Relaxed crystal structures

CaZnSi2O6 (C2/c), relaxed in r2SCAN:
{"group": "C2/c", "cell": {"a": 9.815, "b": 8.95, "c": 5.256, "beta": 105.93}, "sites": [["Ca", "4e", 0, 0.2009, 0.25], ["Zn", "4e", 0, 0.5943, 0.25], ["Si", "8f", 0.2136, 0.0927, 0.7699], ["O", "8f", 0.1164, 0.4111, 0.1439], ["O", "8f", 0.1396, 0.2492, 0.6775], ["O", "8f", 0.1499, 0.0186, 0.005]]}

Ca3Mg5Si8O24 (P1), relaxed in r2SCAN:
{"group": "P1", "cell": {"a": 5.255, "b": 6.596, "c": 13.125, "alpha": 90.36, "beta": 100.84, "gamma": 102.18}, "sites": [["Ca", "1a", 0, 0, 0], ["Ca", "1a", 0.2029, 0.396, 0.7029], ["Ca", "1a", 0.5051, 0.9951, 0.5027], ["Mg", "1a", 0.3101, 0.6069, 0.3027], ["Mg", "1a", 0.3942, 0.7872, 0.8988], ["Mg", "1a", 0.7275, 0.4433, 0.2218], ["Mg", "1a", 0.8037, 0.6051, 0.8077], ["Mg", "1a", 0.9042, 0.795, 0.3968], ["Si", "1a", 0.0453, 0.4956, 0.0437], ["Si", "1a", 0.14, 0.8887, 0.6613], ["Si", "1a", 0.2507, 0.0821, 0.2498], ["Si", "1a", 0.4592, 0.3154, 0.9495], ["Si", "1a", 0.5623, 0.5049, 0.5402], ["Si", "1a", 0.6521, 0.8941, 0.1589], ["Si", "1a", 0.7329, 0.0763, 0.7542], ["Si", "1a", 0.968, 0.3162, 0.4473], ["O", "1a", 0.0549, 0.5661, 0.1619], ["O", "1a", 0.0579, 0.6678, 0.9576], ["O", "1a", 0.1139, 0.8055, 0.5447], ["O", "1a", 0.1394, 0.724, 0.7503], ["O", "1a", 0.2394, 0.91, 0.3367], ["O", "1a", 0.2721, 0.3289, 0.5154], ["O", "1a", 0.2771, 0.3613, 0.0363], ["O", "1a", 0.3285, 0.0842, 0.9046], ["O", "1a", 0.4014, 0.3174, 0.2841], ["O", "1a", 0.4103, 0.0166, 0.1612], ["O", "1a", 0.4307, 0.0643, 0.683], ["O", "1a", 0.4685, 0.4935, 0.8664], ["O", "1a", 0.5625, 0.6681, 0.4502], ["O", "1a", 0.5871, 0.5876, 0.6562], ["O", "1a", 0.6243, 0.8076, 0.0436], ["O", "1a", 0.6482, 0.7238, 0.2472], ["O", "1a", 0.7256, 0.8983, 0.8363], ["O", "1a", 0.7607, 0.3194, 0.0158], ["O", "1a", 0.789, 0.3646, 0.5343], ["O", "1a", 0.8382, 0.0837, 0.4072], ["O", "1a", 0.8616, 0.3096, 0.7944], ["O", "1a", 0.914, 0.0304, 0.6663], ["O", "1a", 0.9418, 0.0685, 0.1851], ["O", "1a", 0.976, 0.4917, 0.3625]]}
